Relaxed structures from a DFT study of these cases:
- H2O adsorbed on a full inhibitor layer of HCOOH (bound by HCOOH → CHO2* + ½ H2; 7.6 per nm²) on bare Ru(0001)
- the reaction CHO2* + H2O → HCOOH + OH* at a full inhibitor layer of HCOOH (bound by HCOOH → CHO2* + ½ H2; 7.6 per nm²) on bare Ru(0001)

They can include metastable forms and reference structures, such as a clean host or a free molecule. Learned potentials proposed many of the starting structures, and made any amorphous part.

A slab (C12H14O25Ru100), relaxed in r2SCAN+rVV10 with the first 50 atoms held:
151
Lattice="13.485 0 0 -6.7425 11.6784 0 0 0 25" pbc="T T F"
Ru 0 1.557 6
Ru 2.697 1.557 6
Ru 5.394 1.557 6
Ru 8.091 1.557 6
Ru 10.788 1.557 6
Ru -1.349 3.893 6
Ru 1.348 3.893 6
Ru 4.045 3.893 6
Ru 6.742 3.893 6
Ru 9.439 3.893 6
Ru -2.697 6.229 6
Ru 0 6.229 6
Ru 2.697 6.229 6
Ru 5.394 6.229 6
Ru 8.091 6.229 6
Ru -4.046 8.564 6
Ru -1.349 8.564 6
Ru 1.348 8.564 6
Ru 4.045 8.564 6
Ru 6.742 8.564 6
Ru -5.394 10.9 6
Ru -2.697 10.9 6
Ru 0 10.9 6
Ru 2.697 10.9 6
Ru 5.394 10.9 6
Ru 1.348 0.779 8.126
Ru 4.045 0.779 8.126
Ru 6.742 0.779 8.126
Ru 9.439 0.779 8.126
Ru 12.136 0.779 8.126
Ru 0 3.114 8.126
Ru 2.697 3.114 8.126
Ru 5.394 3.114 8.126
Ru 8.091 3.114 8.126
Ru 10.788 3.114 8.126
Ru -1.349 5.45 8.126
Ru 1.348 5.45 8.126
Ru 4.045 5.45 8.126
Ru 6.742 5.45 8.126
Ru 9.439 5.45 8.126
Ru -2.697 7.786 8.126
Ru 0 7.786 8.126
Ru 2.697 7.786 8.126
Ru 5.394 7.786 8.126
Ru 8.091 7.786 8.126
Ru -4.046 10.121 8.126
Ru -1.349 10.121 8.126
Ru 1.348 10.121 8.126
Ru 4.045 10.121 8.126
Ru 6.742 10.121 8.126
Ru -2.694 6.224 10.249
Ru 5.395 6.224 10.246
Ru -4.05 8.56 10.249
Ru 6.736 8.561 10.248
Ru 2.696 10.908 10.249
Ru 0.008 1.56 10.253
Ru 2.703 1.557 10.251
Ru 5.389 1.558 10.255
Ru 8.094 1.561 10.253
Ru 10.794 1.563 10.251
Ru -1.345 3.888 10.251
Ru 1.35 3.897 10.264
Ru 4.046 3.891 10.251
Ru 6.74 3.887 10.255
Ru 9.439 3.891 10.256
Ru 0.009 6.227 10.256
Ru 2.701 6.233 10.263
Ru 8.092 6.225 10.252
Ru -1.348 8.563 10.251
Ru 1.347 8.566 10.25
Ru 4.038 8.564 10.255
Ru -5.391 10.896 10.251
Ru -2.7 10.897 10.262
Ru -0.005 10.895 10.254
Ru 5.394 10.902 10.252
Ru 1.355 0.735 12.287
Ru 4.054 0.759 12.296
Ru 6.774 0.761 12.288
Ru 9.483 0.802 12.289
Ru 12.129 0.797 12.286
Ru 0.024 3.111 12.303
Ru 2.685 3.085 12.299
Ru 5.402 3.106 12.3
Ru 8.064 3.116 12.299
Ru 10.789 3.147 12.293
Ru 4.047 5.446 12.289
Ru 9.46 5.435 12.291
Ru -1.313 5.465 12.286
Ru 1.394 5.457 12.305
Ru 6.743 5.466 12.284
Ru -2.719 7.787 12.28
Ru -0.017 7.781 12.287
Ru 2.667 7.813 12.298
Ru 5.361 7.802 12.283
Ru 8.059 7.758 12.286
Ru -4.047 10.073 12.292
Ru -1.358 10.132 12.302
Ru 1.342 10.147 12.275
Ru 4.054 10.111 12.287
Ru 6.754 10.13 12.281
O 6.768 5.643 14.347
O -2.858 7.872 14.349
O 1.284 0.496 14.354
O 4.141 0.599 14.357
O 7.019 0.611 14.374
O 9.723 0.834 14.361
O 11.967 0.86 14.354
O 2.479 2.941 14.357
O 0.225 3.071 14.363
O 5.587 3.089 14.354
O 7.841 3.134 14.366
O 10.721 3.361 14.355
O 9.569 5.289 14.364
O 1.678 5.509 14.403
O 3.928 5.456 14.355
O -1.169 5.634 14.363
O -0.124 7.622 14.389
O 7.917 7.569 14.354
O 5.248 7.986 14.357
O -4.035 9.783 14.369
O 4.166 9.954 14.378
O -1.469 10.325 14.389
O 1.334 10.317 14.359
O 6.843 10.27 14.351
O 2.439 7.992 14.471
H 1.516 7.681 14.618
H 2.343 8.954 14.631
C 10.848 0.852 14.917
C 1.347 2.94 14.909
C 6.709 3.114 14.914
C 10.151 4.325 14.918
C 2.824 5.469 14.935
C -0.671 6.619 14.939
C 7.332 6.609 14.911
C -3.485 8.796 14.916
C 4.774 8.993 14.924
C -6.062 11.23 14.913
C -2.041 11.317 14.924
C 0.872 11.341 14.93
H 10.852 0.863 16.016
H 1.346 2.843 16.004
H 6.701 3.117 16.012
H 10.163 4.325 16.016
H 2.849 5.452 16.033
H -0.692 6.62 16.036
H 7.313 6.615 16.009
H -3.541 8.749 16.012
H 4.857 9.027 16.019
H -6.079 11.241 16.011
H -2.046 11.336 16.024
H 0.975 11.383 16.022

A slab (C12H14O25Ru100), relaxed in r2SCAN+rVV10 with the first 50 atoms held:
151
Lattice="13.485 0 0 -6.7425 11.6784 0 0 0 25" pbc="T T F"
Ru 0 1.557 6
Ru 2.697 1.557 6
Ru 5.394 1.557 6
Ru 8.091 1.557 6
Ru 10.788 1.557 6
Ru -1.349 3.893 6
Ru 1.348 3.893 6
Ru 4.045 3.893 6
Ru 6.742 3.893 6
Ru 9.439 3.893 6
Ru -2.697 6.229 6
Ru 0 6.229 6
Ru 2.697 6.229 6
Ru 5.394 6.229 6
Ru 8.091 6.229 6
Ru -4.046 8.564 6
Ru -1.349 8.564 6
Ru 1.348 8.564 6
Ru 4.045 8.564 6
Ru 6.742 8.564 6
Ru -5.394 10.9 6
Ru -2.697 10.9 6
Ru 0 10.9 6
Ru 2.697 10.9 6
Ru 5.394 10.9 6
Ru 1.348 0.779 8.126
Ru 4.045 0.779 8.126
Ru 6.742 0.779 8.126
Ru 9.439 0.779 8.126
Ru 12.136 0.779 8.126
Ru 0 3.114 8.126
Ru 2.697 3.114 8.126
Ru 5.394 3.114 8.126
Ru 8.091 3.114 8.126
Ru 10.788 3.114 8.126
Ru -1.349 5.45 8.126
Ru 1.348 5.45 8.126
Ru 4.045 5.45 8.126
Ru 6.742 5.45 8.126
Ru 9.439 5.45 8.126
Ru -2.697 7.786 8.126
Ru 0 7.786 8.126
Ru 2.697 7.786 8.126
Ru 5.394 7.786 8.126
Ru 8.091 7.786 8.126
Ru -4.046 10.121 8.126
Ru -1.349 10.121 8.126
Ru 1.348 10.121 8.126
Ru 4.045 10.121 8.126
Ru 6.742 10.121 8.126
Ru 2.702 1.556 10.247
Ru 10.79 1.563 10.249
Ru -1.347 3.893 10.25
Ru -2.695 6.226 10.249
Ru -4.048 8.565 10.25
Ru 1.35 8.565 10.249
Ru 6.742 8.568 10.248
Ru 2.692 10.905 10.25
Ru 0.005 1.555 10.253
Ru 5.392 1.558 10.256
Ru 8.09 1.562 10.252
Ru 1.35 3.89 10.258
Ru 4.048 3.89 10.251
Ru 6.739 3.891 10.257
Ru 9.435 3.893 10.253
Ru 0.008 6.231 10.257
Ru 2.696 6.227 10.261
Ru 5.396 6.227 10.251
Ru 8.091 6.229 10.253
Ru -1.343 8.561 10.256
Ru 4.036 8.563 10.253
Ru -5.39 10.904 10.254
Ru -2.696 10.899 10.262
Ru 0.001 10.892 10.26
Ru 5.392 10.899 10.251
Ru 1.355 0.768 12.292
Ru 4.053 0.766 12.295
Ru 6.78 0.751 12.295
Ru 9.47 0.801 12.283
Ru 12.11 0.782 12.28
Ru -0.012 3.099 12.288
Ru 2.702 3.11 12.288
Ru 5.407 3.111 12.302
Ru 8.063 3.118 12.298
Ru 10.777 3.15 12.283
Ru 1.365 5.406 12.3
Ru 9.454 5.436 12.289
Ru -1.32 5.478 12.288
Ru 4.063 5.47 12.294
Ru 6.748 5.474 12.288
Ru -2.716 7.794 12.283
Ru 0.006 7.779 12.299
Ru 2.687 7.757 12.299
Ru 5.384 7.828 12.284
Ru 8.069 7.767 12.285
Ru -4.046 10.086 12.292
Ru -1.358 10.132 12.305
Ru 1.352 10.123 12.291
Ru 4.04 10.106 12.28
Ru 6.764 10.148 12.285
O 2.612 3.188 14.346
O 1.319 10.244 14.348
O 1.217 0.635 14.39
O 4.131 0.623 14.353
O 7.022 0.565 14.365
O 9.67 0.828 14.358
O 11.909 0.818 14.375
O -0.121 2.996 14.444
O 5.598 3.099 14.357
O 7.852 3.122 14.366
O 10.742 3.379 14.387
O 1.453 5.118 14.377
O 9.561 5.286 14.373
O -1.186 5.667 14.359
O 4.041 5.696 14.362
O 6.79 5.661 14.357
O 2.726 7.533 14.363
O -0.072 7.623 14.359
O 7.95 7.579 14.351
O -2.857 7.902 14.351
O 5.352 8.11 14.362
O -4.041 9.813 14.367
O 4.124 9.986 14.353
O -1.491 10.341 14.388
O 6.881 10.341 14.364
H 0.167 2.087 14.658
H -1.075 3.071 14.657
C 10.779 0.79 14.929
C 6.72 3.104 14.917
C 2.028 4.137 14.917
C 10.161 4.357 14.944
C 3.387 6.617 14.912
C 7.36 6.626 14.914
C -0.632 6.652 14.915
C -3.484 8.827 14.916
C 4.785 9.084 14.915
C -6.068 11.311 14.937
C -2.048 11.341 14.921
C 0.849 11.259 14.909
H 10.771 0.749 16.027
H 6.713 3.093 16.015
H 2.025 4.113 16.015
H 10.192 4.378 16.041
H 3.393 6.622 16.012
H 7.346 6.637 16.013
H -0.638 6.656 16.014
H -3.534 8.786 16.012
H 4.852 9.134 16.011
H -6.073 11.304 16.036
H 0.917 11.283 16.006
H -2.042 11.369 16.021

A slab (C11H12O23Ru100), relaxed in r2SCAN+rVV10 with the first 50 atoms held:
146
Lattice="13.485 0 0 -6.7425 11.6784 0 0 0 25" pbc="T T F"
Ru 0 1.557 6
Ru 2.697 1.557 6
Ru 5.394 1.557 6
Ru 8.091 1.557 6
Ru 10.788 1.557 6
Ru -1.349 3.893 6
Ru 1.348 3.893 6
Ru 4.045 3.893 6
Ru 6.742 3.893 6
Ru 9.439 3.893 6
Ru -2.697 6.229 6
Ru 0 6.229 6
Ru 2.697 6.229 6
Ru 5.394 6.229 6
Ru 8.091 6.229 6
Ru -4.046 8.564 6
Ru -1.349 8.564 6
Ru 1.348 8.564 6
Ru 4.045 8.564 6
Ru 6.742 8.564 6
Ru -5.394 10.9 6
Ru -2.697 10.9 6
Ru 0 10.9 6
Ru 2.697 10.9 6
Ru 5.394 10.9 6
Ru 1.348 0.779 8.126
Ru 4.045 0.779 8.126
Ru 6.742 0.779 8.126
Ru 9.439 0.779 8.126
Ru 12.136 0.779 8.126
Ru 0 3.114 8.126
Ru 2.697 3.114 8.126
Ru 5.394 3.114 8.126
Ru 8.091 3.114 8.126
Ru 10.788 3.114 8.126
Ru -1.349 5.45 8.126
Ru 1.348 5.45 8.126
Ru 4.045 5.45 8.126
Ru 6.742 5.45 8.126
Ru 9.439 5.45 8.126
Ru -2.697 7.786 8.126
Ru 0 7.786 8.126
Ru 2.697 7.786 8.126
Ru 5.394 7.786 8.126
Ru 8.091 7.786 8.126
Ru -4.046 10.121 8.126
Ru -1.349 10.121 8.126
Ru 1.348 10.121 8.126
Ru 4.045 10.121 8.126
Ru 6.742 10.121 8.126
Ru 5.395 6.22 10.243
Ru 1.346 8.561 10.241
Ru 4.038 8.569 10.221
Ru 6.74 8.567 10.244
Ru 2.699 10.913 10.248
Ru 0.006 1.562 10.26
Ru 2.698 1.559 10.258
Ru 5.388 1.557 10.26
Ru 8.092 1.558 10.258
Ru 10.792 1.566 10.257
Ru -1.346 3.891 10.257
Ru 1.348 3.899 10.27
Ru 4.047 3.887 10.252
Ru 6.74 3.886 10.258
Ru 9.439 3.891 10.261
Ru -2.693 6.223 10.255
Ru 0.006 6.23 10.263
Ru 2.695 6.226 10.252
Ru 8.095 6.224 10.251
Ru -4.051 8.561 10.253
Ru -1.346 8.564 10.255
Ru -5.396 10.896 10.255
Ru -2.705 10.898 10.265
Ru -0.009 10.897 10.255
Ru 5.393 10.91 10.25
Ru 5.368 7.795 12.239
Ru 1.341 0.732 12.302
Ru 6.775 0.75 12.298
Ru 4.047 0.761 12.3
Ru 9.48 0.793 12.297
Ru 12.118 0.79 12.291
Ru 0.023 3.12 12.311
Ru 2.683 3.097 12.307
Ru 5.402 3.106 12.306
Ru 8.063 3.109 12.302
Ru 10.786 3.152 12.302
Ru 9.456 5.438 12.297
Ru -1.306 5.476 12.302
Ru 1.402 5.488 12.31
Ru 4.053 5.456 12.284
Ru 6.741 5.463 12.281
Ru -2.721 7.79 12.285
Ru 0.003 7.79 12.297
Ru 2.732 7.84 12.269
Ru 8.047 7.766 12.284
Ru -4.06 10.074 12.297
Ru -1.369 10.131 12.306
Ru 1.341 10.134 12.27
Ru 4.027 10.064 12.274
Ru 6.726 10.124 12.288
O 3.616 8.795 13.944
O 1.225 0.457 14.364
O 4.125 0.602 14.36
O 7.03 0.55 14.382
O 9.718 0.78 14.382
O 11.957 0.841 14.367
O 2.487 3.002 14.365
O 0.233 3.107 14.373
O 5.582 3.084 14.361
O 7.836 3.12 14.37
O 10.717 3.375 14.365
O 9.556 5.3 14.369
O 3.964 5.631 14.355
O -1.126 5.693 14.366
O 1.716 5.668 14.396
O 6.717 5.658 14.354
O 7.781 7.629 14.36
O -0.092 7.696 14.361
O -2.901 7.873 14.354
O -4.079 9.784 14.371
O -1.499 10.321 14.39
O 1.354 10.25 14.36
O 6.723 10.255 14.356
H 2.927 9.201 14.502
C 10.843 0.833 14.937
C 1.357 3.002 14.921
C 6.704 3.097 14.92
C 10.151 4.345 14.925
C 2.854 5.683 14.933
C 7.238 6.646 14.92
C -0.622 6.703 14.919
C -3.528 8.797 14.919
C -6.148 11.199 14.915
C -2.062 11.316 14.926
C 0.871 11.265 14.931
H 10.851 0.86 16.035
H 1.359 2.923 16.016
H 6.697 3.09 16.018
H 10.177 4.355 16.023
H 2.876 5.758 16.029
H -0.642 6.715 16.017
H 7.204 6.661 16.017
H -3.589 8.748 16.015
H -6.164 11.206 16.013
H -2.066 11.334 16.026
H 0.951 11.293 16.025
